Relaxed structures from a DFT study of interstitial H in amorphous In-Ga-Zn oxide (In:Ga:Zn = 2:1:1)

They can include metastable forms and reference structures, such as a clean host or a free molecule. Learned potentials proposed many of the starting structures, and made any amorphous part.

A periodic cell (Ga18HIn36O99Zn18, charge +1), relaxed in r2SCAN:
172
Lattice="13.0742 0 0 0 13.0742 0 0 0 13.0742" pbc="T T T"
O 0.915 3.097 0.144
Zn 1.524 5.017 0.06
O 8.421 6.069 0.172
In 3.408 9.334 0.165
Zn 12.916 10.431 0.184
Zn 7.639 4.364 0.54
O 9.332 9.868 0.528
O 3 0.422 0.561
In 6.162 1.816 0.566
O 11.018 1.832 0.661
O 8.166 2.431 0.695
O 0.156 6.406 0.696
O 5.768 7.468 0.724
Zn 2.708 2.437 0.789
Ga 10.644 8.671 0.831
O 2.909 7.441 0.87
Zn 1.711 12.14 1.005
O 12.821 12.322 0.983
O 2.901 4.463 1.313
In 4.397 5.958 1.271
O 12.22 9.309 1.59
O 6.858 11.036 1.551
O 10.186 12.503 1.608
In 12.574 2.934 1.714
O 6.07 4.511 1.692
O 11.233 4.521 1.888
Ga 11.814 6.229 1.913
Zn 8.49 6.883 1.944
O 4.066 10.27 1.897
Zn 1.375 7.405 1.982
In 5.875 9.162 2.027
Zn 8.754 11.134 1.955
In 9.335 1.292 2.08
O 10.387 7.365 2.127
O 5.419 1.341 2.37
In 3.674 0.272 2.801
O 2.4 1.961 2.754
O 7.559 8.321 2.833
O 2.18 11.926 2.884
In 11.849 12.448 2.893
O 1.581 8.892 3.146
O 12.596 1.37 3.254
O 0.681 3.893 3.349
In 2.856 3.974 3.342
O 8.328 5.398 3.313
O 8.061 0.208 3.365
Zn 9.959 4.359 3.352
O 12.912 6.719 3.388
Ga 6.223 4.798 3.506
O 4.275 5.495 3.494
Ga 3.2 9.695 3.455
O 9.814 2.487 3.657
In 12.639 8.993 3.685
O 9.3 10.572 3.734
O 4.648 8.539 3.773
O 12.876 11.134 4.054
In 6.507 1.306 4.196
Ga 1.132 1.966 4.348
Ga 8.148 9.265 4.26
Ga 12.971 5.138 4.499
O 6.372 3.327 4.634
O 4.717 0.19 4.69
Ga 1.523 11.766 4.721
O 11.204 4.768 4.857
O 6.362 6.083 4.905
In 11.165 1.788 5.037
Ga 8.179 6.235 4.987
O 3.091 10.712 5.023
O 10.811 12.788 4.956
In 8.742 12.109 5.077
O 1.828 0.449 5.194
O 2.731 2.94 5.173
In 4.451 6.99 5.151
O 8.828 7.899 5.279
O 7.014 10.321 5.379
O 11.742 9.098 5.536
Zn 5.63 11.832 5.582
O 12.971 2.524 5.708
O 1.083 5.351 5.856
O 2.651 7.936 5.937
O 7.154 0.15 5.979
Zn 3.563 1.235 5.964
In 11.742 11.176 6.107
Zn 2.734 4.384 6.441
O 8.398 5.026 6.353
O 0.698 11.312 6.456
In 6.269 4.094 6.625
O 4.374 5.367 6.628
O 9.624 10.758 6.646
In 10.368 4.465 6.723
O 10.199 2.321 6.83
Zn 1.317 7.007 6.77
In 10.127 8.575 6.794
In 3.403 9.651 6.802
O 4.992 2.332 7.072
O 5.088 8.18 7.088
In 6.65 9.536 7.337
O 5.096 11.079 7.289
O 10.414 6.506 7.409
Zn 6.526 1.074 7.591
In 0.183 2.855 7.724
O 3.196 0.328 7.876
O 8.29 8.274 8.038
O 7.644 2.687 8.074
In 1.331 12.397 8.052
O 2.138 3.592 8.154
O 11.821 4.31 8.199
Zn 8.45 6.227 8.21
O 6.636 5.368 8.334
Ga 9.29 1.825 8.351
In 4.944 6.514 8.412
O 0.515 6.756 8.448
Zn 9.449 11.588 8.41
O 0.188 0.997 8.471
O 11.441 8.668 8.475
O 2.779 10.643 8.491
O 11.37 11.894 8.472
Ga 11.758 6.831 8.614
Ga 4.278 12.047 8.733
O 8.544 0.155 8.765
In 3.756 2.241 8.845
O 5.59 0.311 9.185
O 3.134 6.262 9.316
O 6.628 9.903 9.438
In 1.4 5.131 9.496
O 10.56 2.156 9.731
O 9.048 5.051 9.693
H 0.707 8.175 9.677
In 7.264 3.858 9.834
Ga 8.232 9.011 9.794
In 11.921 10.191 9.753
O 0.519 11.556 9.828
In 11.891 0.327 9.875
O 5.072 3.527 9.868
O 9.556 10.288 9.937
Ga 11.378 4.02 10.047
O 0.159 3.604 10.208
O 11.642 6.078 10.31
O 5.34 7.331 10.44
In 7.213 0.154 10.484
O 0.461 8.722 10.46
O 2.719 1.79 10.624
Zn 5.234 9.337 10.648
In 2.08 10.445 10.588
O 3.769 11.804 10.561
O 7.796 2.08 11.004
Ga 3.408 6.879 11.044
O 8.275 7.659 10.993
O 3.257 8.752 11.159
Zn 0.974 2.277 11.368
O 1.564 6.065 11.442
In 9.72 6.1 11.499
O 12.882 0.793 11.618
Ga 4.871 4.014 11.608
O 10.307 0.065 11.705
In 3.827 0.461 11.736
O 10.551 4.082 11.736
O 7.721 11.618 11.676
O 6.667 4.63 11.803
In 12.851 7.138 11.776
O 11.695 10.574 11.801
In 9.675 2.208 11.922
In 9.684 11.071 11.948
In 6.658 6.81 12.036
O 4.116 5.574 12.176
O 5.822 0.107 12.422
O 10.966 7.616 12.417
O 5.3 10.011 12.451
O 4.488 2.585 12.697
O 1.746 10.586 12.772
Ga 6.363 11.413 12.917
Ga 11.734 0.265 12.955

A periodic cell (Ga18HIn36O99Zn18, charge +1), relaxed in HSE06:
172
Lattice="13.0742 0 0 0 13.0742 0 0 0 13.0742" pbc="T T T"
Zn 1.527 5.018 0.058
In 3.417 9.327 0.149
O 0.918 3.098 0.159
O 8.414 6.054 0.17
Zn 12.916 10.447 0.164
Zn 7.607 4.353 0.542
O 9.374 9.891 0.507
O 3 0.429 0.557
In 6.149 1.758 0.582
O 11.015 1.842 0.66
O 8.134 2.408 0.699
O 0.154 6.414 0.685
O 5.764 7.47 0.714
Zn 2.721 2.447 0.797
Ga 10.66 8.669 0.797
O 2.921 7.445 0.859
Zn 1.729 12.133 0.998
O 12.823 12.33 0.972
O 2.895 4.489 1.333
In 4.397 5.961 1.269
O 6.866 11.006 1.518
O 12.243 9.284 1.562
O 10.188 12.524 1.645
In 12.573 2.94 1.715
O 6.069 4.558 1.721
O 11.255 4.529 1.898
Ga 11.817 6.239 1.9
Zn 1.372 7.425 1.947
O 4.069 10.218 1.893
Zn 8.767 11.118 1.943
Zn 8.495 6.874 1.954
In 5.876 9.147 2.032
In 9.33 1.301 2.08
O 10.389 7.37 2.092
O 5.409 1.323 2.386
In 3.652 0.296 2.845
O 2.418 1.988 2.751
O 7.558 8.329 2.841
O 2.208 11.915 2.873
In 11.869 12.485 2.88
O 12.613 1.383 3.24
O 1.583 8.872 3.158
In 2.843 3.994 3.348
O 8.349 5.406 3.336
O 8.057 0.252 3.381
O 0.68 3.89 3.362
Zn 9.978 4.365 3.364
O 12.893 6.724 3.382
Ga 6.203 4.808 3.53
O 4.265 5.498 3.512
Ga 3.201 9.677 3.458
O 9.857 2.488 3.634
In 12.645 8.996 3.656
O 9.256 10.588 3.744
O 4.655 8.541 3.799
O 12.876 11.141 4.019
In 6.496 1.314 4.205
Ga 1.136 1.982 4.341
Ga 8.134 9.266 4.279
Ga 12.97 5.153 4.488
O 4.731 0.189 4.707
O 6.373 3.332 4.652
Ga 1.523 11.771 4.706
O 11.222 4.749 4.877
O 6.363 6.093 4.91
O 10.814 12.806 4.936
In 11.165 1.798 5.041
Ga 8.179 6.24 4.998
O 3.052 10.687 5.025
O 1.869 0.455 5.123
In 8.755 12.136 5.062
O 2.729 2.951 5.166
In 4.451 6.991 5.162
O 8.838 7.903 5.281
O 7.016 10.299 5.419
O 11.739 9.104 5.496
Zn 5.663 11.838 5.609
O 12.976 2.472 5.723
O 1.088 5.365 5.836
O 7.168 0.151 5.977
Zn 3.561 1.24 5.969
O 2.672 7.934 5.969
In 11.738 11.171 6.037
Zn 2.727 4.382 6.444
O 8.408 5.049 6.375
O 0.655 11.397 6.437
In 6.253 4.091 6.638
O 4.372 5.369 6.627
O 9.672 10.78 6.634
In 10.376 4.478 6.732
O 10.183 2.338 6.818
Zn 1.308 7.009 6.76
In 10.142 8.579 6.784
In 3.415 9.653 6.801
O 4.982 2.337 7.092
O 5.085 8.171 7.116
O 5.088 11.069 7.295
O 10.441 6.515 7.407
In 6.639 9.514 7.351
Zn 6.529 1.081 7.596
In 0.183 2.835 7.723
O 3.176 0.335 7.887
O 8.303 8.274 8.03
O 7.643 2.693 8.081
In 1.317 12.387 8.075
O 2.122 3.589 8.155
O 11.822 4.273 8.2
Zn 8.436 6.222 8.202
Ga 9.287 1.832 8.344
O 6.61 5.353 8.331
In 4.931 6.502 8.414
O 0.513 6.752 8.447
Zn 9.467 11.593 8.411
O 0.203 1 8.504
O 11.453 8.69 8.462
O 2.77 10.641 8.473
Ga 11.761 6.859 8.623
O 11.368 11.916 8.55
Ga 4.264 12.054 8.726
O 8.547 0.163 8.758
In 3.744 2.246 8.855
O 5.601 0.287 9.176
O 3.141 6.225 9.328
O 6.629 9.867 9.433
In 1.39 5.133 9.49
O 10.558 2.154 9.725
O 9.008 5.07 9.703
H 0.697 8.165 9.686
In 7.254 3.856 9.837
Ga 8.238 8.994 9.789
In 11.93 10.201 9.755
O 0.543 11.522 9.83
In 11.876 0.357 9.883
O 5.078 3.493 9.89
O 9.543 10.278 9.933
Ga 11.393 4.015 10.049
O 0.165 3.62 10.225
O 11.629 6.072 10.298
In 7.216 0.165 10.469
O 5.333 7.3 10.454
O 0.445 8.701 10.467
O 3.741 11.82 10.544
O 2.742 1.803 10.644
Zn 5.237 9.298 10.643
In 2.095 10.43 10.582
O 7.811 2.077 10.991
Ga 3.404 6.857 11.049
O 8.267 7.658 11.003
O 3.25 8.733 11.149
Zn 0.978 2.278 11.374
O 1.552 6.06 11.433
In 9.704 6.09 11.496
O 12.869 0.803 11.612
Ga 4.874 4.001 11.621
O 10.301 0.075 11.729
In 3.816 0.447 11.742
O 10.531 4.074 11.714
O 7.727 11.646 11.668
O 6.658 4.632 11.803
In 12.842 7.117 11.762
O 11.682 10.566 11.789
In 9.671 2.205 11.917
In 9.683 11.081 11.921
In 6.663 6.801 12.042
O 4.095 5.549 12.182
O 5.807 0.092 12.414
O 10.965 7.59 12.401
O 5.282 10.022 12.422
O 4.51 2.587 12.729
O 1.759 10.576 12.766
Ga 6.364 11.399 12.894
Ga 11.735 0.282 12.957

A periodic cell (Ga18HIn36O99Zn18, charge +1), relaxed in r2SCAN:
172
Lattice="13.0742 0 0 0 13.0742 0 0 0 13.0742" pbc="T T T"
Zn 1.482 5.012 0.013
Zn 12.974 10.362 0.004
O 0.915 3.096 0.092
O 8.447 6.074 0.169
In 3.332 9.339 0.217
O 3.055 0.529 0.516
Zn 7.678 4.371 0.535
O 9.276 9.848 0.519
O 11.007 1.753 0.647
In 6.137 1.894 0.604
O 8.165 2.44 0.705
Zn 2.738 2.52 0.728
O 0.108 6.38 0.653
O 5.798 7.438 0.759
Ga 10.626 8.683 0.805
Zn 1.637 12.404 0.786
O 2.907 7.43 0.909
O 12.831 12.357 0.981
O 2.852 4.523 1.321
In 4.407 5.941 1.281
O 12.225 9.335 1.505
In 12.553 2.873 1.638
O 6.809 11.035 1.574
O 10.188 12.438 1.579
O 6.09 4.467 1.683
O 11.203 4.474 1.855
Ga 11.758 6.189 1.852
Zn 8.483 6.887 1.942
Zn 1.315 7.335 1.939
In 9.359 1.256 2.041
In 5.864 9.148 2.023
Zn 8.722 11.117 1.975
O 10.382 7.38 2.107
O 3.938 10.097 2.075
O 5.426 1.408 2.419
H 2.942 11.195 2.383
O 2.357 2.037 2.671
O 2.309 11.926 2.667
O 7.56 8.324 2.838
In 3.647 0.444 2.917
In 11.871 12.424 2.859
O 12.594 1.348 3.238
O 1.532 8.777 3.166
O 8.093 0.147 3.338
O 0.626 3.845 3.305
Zn 9.965 4.301 3.347
O 8.361 5.387 3.304
O 12.831 6.696 3.34
In 2.778 4.039 3.357
Ga 6.247 4.731 3.506
O 4.323 5.426 3.516
In 12.576 8.987 3.618
O 9.795 2.434 3.655
Ga 3.199 9.284 3.659
O 9.308 10.54 3.738
O 4.766 8.367 3.82
O 12.969 11.112 3.978
In 6.582 1.277 4.2
Ga 1.13 1.95 4.292
Ga 8.156 9.237 4.279
Ga 12.972 5.134 4.431
O 4.791 0.161 4.708
O 6.457 3.286 4.653
Ga 1.543 11.689 4.719
O 2.013 0.382 4.87
O 11.247 4.671 4.859
O 6.417 5.983 4.948
O 10.861 12.758 4.937
In 11.192 1.783 5.019
Ga 8.229 6.209 4.982
O 3.061 10.61 4.978
O 2.758 2.877 5.137
In 8.797 12.092 5.076
In 4.531 6.871 5.231
O 8.859 7.879 5.292
O 7.025 10.275 5.408
O 11.751 9.142 5.508
O 1.301 5.378 5.57
Zn 5.709 11.812 5.599
O 13.04 2.391 5.728
O 2.724 7.96 5.824
O 7.215 0.128 5.99
Zn 3.62 1.214 5.967
In 11.759 11.193 6.156
Zn 2.782 4.311 6.42
O 8.464 5.028 6.368
O 0.707 11.438 6.434
In 6.345 4.072 6.638
Zn 1.39 6.973 6.633
In 10.413 4.47 6.74
O 4.415 5.303 6.691
O 9.643 10.765 6.668
O 10.216 2.307 6.806
In 10.168 8.592 6.809
In 3.44 9.626 6.834
O 5.026 2.311 7.072
O 5.097 8.134 7.13
O 5.107 11.058 7.293
O 10.487 6.543 7.418
In 6.66 9.496 7.364
Zn 6.557 1.052 7.606
In 0.208 2.822 7.742
O 3.219 0.314 7.84
O 7.659 2.692 8.054
O 2.155 3.588 8.13
O 8.339 8.293 8.051
In 1.365 12.379 8.116
O 11.856 4.271 8.176
Zn 8.528 6.244 8.215
O 0.542 6.63 8.245
Ga 9.307 1.826 8.33
O 6.712 5.389 8.337
Zn 9.46 11.576 8.448
O 0.208 0.975 8.483
In 4.987 6.47 8.481
O 11.534 8.75 8.491
O 2.773 10.621 8.492
O 11.377 11.871 8.498
Ga 11.854 6.924 8.604
Ga 4.301 12.037 8.743
O 8.546 0.158 8.763
In 3.781 2.25 8.834
O 5.603 0.315 9.21
O 3.156 6.254 9.329
In 1.399 5.153 9.471
O 6.616 9.857 9.46
O 10.564 2.175 9.705
O 9.133 5.033 9.67
In 11.857 0.343 9.844
O 5.083 3.582 9.826
In 7.312 3.878 9.824
Ga 8.238 9.007 9.817
In 11.937 10.221 9.905
O 0.545 11.593 9.86
Ga 11.395 4.042 10.022
O 9.577 10.27 9.995
O 0.182 3.6 10.18
O 11.714 6.113 10.274
In 7.253 0.196 10.518
O 5.344 7.35 10.473
O 2.715 1.756 10.585
In 2.04 10.387 10.612
O 3.793 11.767 10.555
Zn 5.218 9.362 10.717
O 7.799 2.134 10.992
O 8.279 7.62 10.968
Ga 3.393 6.881 11.059
O 0.278 9.094 11.072
O 3.249 8.743 11.202
Zn 0.948 2.235 11.337
O 1.571 6.082 11.422
In 9.761 6.114 11.486
O 12.745 0.838 11.609
Ga 4.903 4.056 11.572
O 7.588 11.541 11.617
O 10.056 0.153 11.715
In 3.872 0.463 11.691
O 10.602 4.109 11.733
In 12.881 7.222 11.746
O 6.699 4.653 11.784
In 9.691 2.251 11.934
O 11.628 11.133 11.894
In 6.671 6.813 12.049
In 9.559 11.119 11.979
O 4.138 5.59 12.187
O 10.942 7.658 12.377
O 5.845 0.155 12.464
O 5.236 10.015 12.555
O 4.504 2.637 12.658
O 1.829 10.724 12.801
Ga 11.613 0.068 12.871
Ga 6.305 11.444 12.945

A periodic cell (Ga18HIn36O99Zn18, charge +1), relaxed in HSE06:
172
Lattice="13.0742 0 0 0 13.0742 0 0 0 13.0742" pbc="T T T"
Zn 1.481 5.029 0.019
O 0.907 3.117 0.115
Zn 12.936 10.434 0.096
O 8.439 6.051 0.166
In 3.352 9.341 0.184
O 2.998 0.552 0.454
Zn 7.637 4.351 0.539
O 9.329 9.886 0.505
In 6.117 1.806 0.61
O 0.113 6.418 0.64
O 11 1.809 0.657
O 8.12 2.407 0.713
Zn 2.742 2.531 0.734
O 5.784 7.455 0.732
Ga 10.637 8.679 0.78
Zn 1.654 12.366 0.768
O 2.921 7.451 0.896
O 12.818 12.358 0.979
O 2.841 4.557 1.343
In 4.402 5.956 1.274
O 12.224 9.315 1.529
O 6.821 11.014 1.547
O 10.194 12.49 1.637
In 12.561 2.905 1.663
O 6.084 4.542 1.715
Ga 11.771 6.219 1.841
O 11.238 4.502 1.876
Zn 1.318 7.374 1.907
Zn 8.484 6.869 1.951
In 5.87 9.137 2.019
O 3.953 10.07 2.05
Zn 8.741 11.112 1.96
In 9.344 1.288 2.058
O 10.374 7.38 2.068
H 3.017 11.205 2.343
O 5.411 1.369 2.431
O 2.373 11.923 2.618
O 2.379 2.063 2.672
O 7.556 8.328 2.839
In 11.877 12.458 2.883
In 3.623 0.461 2.981
O 12.611 1.361 3.231
O 1.536 8.761 3.186
O 0.63 3.844 3.333
O 8.391 5.394 3.331
O 12.814 6.711 3.346
O 8.09 0.209 3.37
In 2.77 4.053 3.364
Zn 10 4.325 3.37
Ga 6.208 4.748 3.532
O 4.299 5.434 3.539
O 9.859 2.448 3.643
In 12.593 9.001 3.628
Ga 3.2 9.299 3.641
O 4.757 8.378 3.831
O 9.246 10.565 3.751
O 12.993 11.126 3.937
In 6.559 1.288 4.215
Ga 1.131 1.964 4.294
Ga 8.125 9.242 4.292
Ga 12.974 5.157 4.427
O 4.795 0.172 4.744
O 6.436 3.294 4.666
Ga 1.527 11.694 4.731
O 2.032 0.379 4.81
O 11.271 4.67 4.893
O 6.411 6.002 4.946
O 10.867 12.766 4.947
In 11.196 1.785 5.04
Ga 8.222 6.211 4.992
O 3.027 10.603 4.975
O 2.751 2.874 5.137
In 8.803 12.12 5.071
In 4.521 6.882 5.234
O 8.852 7.884 5.287
O 6.997 10.246 5.439
O 1.316 5.392 5.546
O 11.732 9.181 5.489
Zn 5.728 11.816 5.628
O 13.046 2.341 5.75
O 2.732 7.962 5.856
O 7.22 0.127 5.994
Zn 3.619 1.227 5.987
In 11.734 11.204 6.182
Zn 2.775 4.313 6.418
O 8.457 5.034 6.379
O 0.665 11.512 6.424
In 6.331 4.075 6.647
Zn 1.387 6.968 6.63
In 10.404 4.469 6.748
O 4.409 5.311 6.682
O 9.64 10.778 6.66
O 10.199 2.31 6.806
In 10.158 8.585 6.79
In 3.443 9.629 6.828
O 5.025 2.328 7.098
O 5.088 8.131 7.152
O 5.088 11.047 7.303
O 10.483 6.532 7.412
In 6.645 9.479 7.379
Zn 6.566 1.065 7.614
O 3.203 0.328 7.845
In 0.201 2.806 7.753
O 8.328 8.281 8.045
O 7.673 2.688 8.076
O 2.138 3.587 8.125
In 1.357 12.381 8.126
O 11.832 4.224 8.186
Zn 8.506 6.233 8.214
O 0.517 6.584 8.22
Ga 9.321 1.82 8.348
O 6.679 5.365 8.332
O 11.509 8.739 8.445
O 0.218 0.978 8.519
In 4.976 6.464 8.477
O 2.744 10.623 8.46
Zn 9.468 11.572 8.453
O 11.386 11.865 8.508
Ga 11.843 6.923 8.599
Ga 4.277 12.041 8.732
O 8.556 0.157 8.773
In 3.772 2.271 8.84
O 5.606 0.287 9.195
O 3.161 6.229 9.334
In 1.396 5.159 9.466
O 6.621 9.844 9.46
O 10.584 2.142 9.721
O 9.076 5.059 9.698
In 7.299 3.87 9.832
Ga 8.24 8.99 9.81
In 11.899 0.302 9.88
O 5.095 3.545 9.859
In 11.964 10.179 9.862
O 0.546 11.593 9.858
Ga 11.423 4.034 10.036
O 9.56 10.261 9.975
O 0.197 3.613 10.19
O 11.7 6.103 10.263
In 7.236 0.193 10.494
O 5.353 7.315 10.474
O 3.734 11.775 10.524
O 2.743 1.793 10.594
In 2.019 10.342 10.58
Zn 5.224 9.319 10.704
O 0.353 8.96 10.8
O 7.819 2.11 10.983
O 8.28 7.636 10.996
Ga 3.392 6.864 11.06
O 3.267 8.729 11.187
Zn 0.966 2.253 11.352
O 1.567 6.074 11.413
In 9.753 6.107 11.489
O 12.797 0.824 11.629
Ga 4.905 4.041 11.596
O 7.648 11.608 11.646
O 10.161 0.132 11.742
In 3.838 0.439 11.671
O 10.581 4.094 11.711
In 12.888 7.229 11.71
O 6.691 4.647 11.788
O 11.65 10.95 11.833
In 9.695 2.233 11.901
In 9.61 11.113 11.943
In 6.681 6.798 12.05
O 4.124 5.574 12.19
O 5.805 0.126 12.438
O 10.961 7.64 12.365
O 5.233 10.036 12.514
O 4.526 2.647 12.708
O 1.789 10.662 12.785
Ga 11.647 0.185 12.928
Ga 6.326 11.43 12.922

A periodic cell (Ga18HIn36O99Zn18, charge +1), relaxed in r2SCAN:
172
Lattice="13.0742 0 0 0 13.0742 0 0 0 13.0742" pbc="T T T"
Zn 1.491 5.005 0.033
O 0.923 3.077 0.104
O 8.464 6.058 0.162
In 3.374 9.398 0.217
O 9.326 9.782 0.448
Zn 7.675 4.377 0.546
O 3.013 0.437 0.581
O 11.041 1.738 0.637
In 6.111 1.943 0.63
O 8.156 2.437 0.69
O 0.147 6.393 0.672
Zn 2.701 2.447 0.781
O 5.858 7.383 0.8
Ga 10.681 8.626 0.783
O 2.944 7.484 0.914
Zn 1.657 12.201 1.026
O 12.811 12.358 0.965
O 2.87 4.484 1.312
In 4.389 5.95 1.272
O 12.237 9.343 1.5
O 6.921 11.175 1.63
In 12.565 2.864 1.651
O 6.07 4.402 1.683
O 10.13 12.431 1.666
O 11.216 4.461 1.875
Ga 11.812 6.17 1.89
Zn 8.497 6.895 1.932
Zn 8.868 10.915 1.937
In 9.379 1.271 1.972
Zn 1.364 7.386 1.967
In 5.878 9.17 1.984
O 4.092 10.311 1.956
O 10.412 7.35 2.099
O 5.412 1.323 2.414
H 7.351 12.591 2.69
In 3.65 0.265 2.797
O 2.377 1.956 2.752
O 7.62 8.417 2.763
In 11.869 12.438 2.843
O 2.146 11.944 2.9
O 1.582 8.887 3.138
O 7.874 0.156 3.241
O 12.554 1.357 3.266
O 0.647 3.862 3.29
In 2.807 3.987 3.344
Zn 9.932 4.266 3.329
O 8.348 5.391 3.286
O 12.898 6.699 3.361
Ga 6.221 4.801 3.488
O 4.285 5.462 3.487
Ga 3.216 9.653 3.484
In 12.625 8.997 3.632
O 9.684 2.381 3.655
O 4.681 8.517 3.756
O 9.264 10.573 3.787
O 12.851 11.131 4.051
In 6.409 1.366 4.281
Ga 1.111 1.949 4.336
Ga 8.114 9.248 4.294
Ga 12.958 5.097 4.459
O 4.684 0.171 4.71
O 6.409 3.369 4.662
Ga 1.519 11.747 4.719
O 11.185 4.725 4.825
O 6.388 6.134 4.825
In 11.139 1.776 5.022
Ga 8.201 6.219 4.969
O 3.119 10.707 5.032
O 10.757 12.774 4.979
In 4.476 6.978 5.146
O 1.786 0.437 5.221
O 2.735 2.915 5.163
In 8.737 12.05 5.176
O 8.824 7.892 5.29
O 7.002 10.33 5.408
O 11.716 9.097 5.494
Zn 5.572 11.797 5.583
O 12.948 2.561 5.667
O 1.186 5.338 5.707
O 7.167 0.173 5.932
O 2.682 7.936 5.897
Zn 3.523 1.214 5.986
In 11.748 11.161 6.107
Zn 2.797 4.367 6.424
O 8.406 5.047 6.362
O 0.714 11.254 6.442
O 4.431 5.362 6.63
In 6.301 4.077 6.675
In 10.381 4.479 6.72
Zn 1.341 6.974 6.686
O 9.616 10.734 6.695
O 10.136 2.332 6.778
In 10.151 8.57 6.811
In 3.399 9.633 6.822
O 5.012 2.299 7.059
O 5.099 8.181 7.091
O 5.118 11.08 7.318
O 10.457 6.526 7.431
In 6.653 9.533 7.378
Zn 6.54 1.042 7.617
In 0.241 2.875 7.677
O 3.226 0.301 7.883
In 1.366 12.37 8.015
O 7.624 2.697 8.063
O 2.19 3.594 8.137
O 8.312 8.286 8.053
O 11.829 4.256 8.164
Zn 8.486 6.242 8.225
O 0.203 0.982 8.325
Ga 9.278 1.834 8.326
O 0.527 6.645 8.319
O 6.665 5.391 8.357
In 4.971 6.531 8.433
O 11.503 8.727 8.501
O 2.796 10.627 8.509
Zn 9.454 11.581 8.463
O 11.368 11.869 8.469
Ga 11.826 6.901 8.62
O 8.507 0.156 8.729
Ga 4.296 12.022 8.776
In 3.78 2.214 8.857
O 5.59 0.32 9.225
O 3.165 6.285 9.325
In 1.43 5.152 9.48
O 6.632 9.881 9.475
In 11.923 0.358 9.744
O 10.565 2.146 9.678
O 9.08 5.042 9.684
In 7.277 3.879 9.84
Ga 8.241 8.999 9.819
O 0.555 11.617 9.804
O 5.062 3.547 9.857
In 11.954 10.226 9.868
Ga 11.428 4.021 10.013
O 9.58 10.267 9.987
O 0.208 3.589 10.159
O 11.706 6.08 10.283
In 7.234 0.201 10.524
O 5.355 7.367 10.469
O 2.713 1.703 10.61
In 2.036 10.401 10.601
O 3.835 11.722 10.604
Zn 5.246 9.387 10.741
O 7.81 2.13 10.971
O 8.287 7.623 10.981
Ga 3.42 6.908 11.056
O 0.284 9.098 11.055
O 3.282 8.775 11.217
Zn 0.974 2.245 11.342
O 1.593 6.075 11.431
O 12.728 0.878 11.53
In 9.767 6.094 11.476
Ga 4.869 4.039 11.597
O 7.604 11.565 11.631
O 10.615 4.082 11.709
In 12.909 7.209 11.734
O 10.038 0.148 11.774
In 3.839 0.414 11.754
O 6.669 4.632 11.81
In 9.704 2.235 11.896
O 11.649 11.154 11.857
In 6.674 6.803 12.045
In 9.578 11.124 11.951
O 4.138 5.601 12.186
O 10.973 7.629 12.349
O 5.835 0.17 12.498
O 5.367 9.972 12.612
O 4.452 2.616 12.684
Ga 11.667 0.073 12.802
O 1.821 10.712 12.8
Zn 12.967 10.35 13.048
Ga 6.348 11.479 12.984
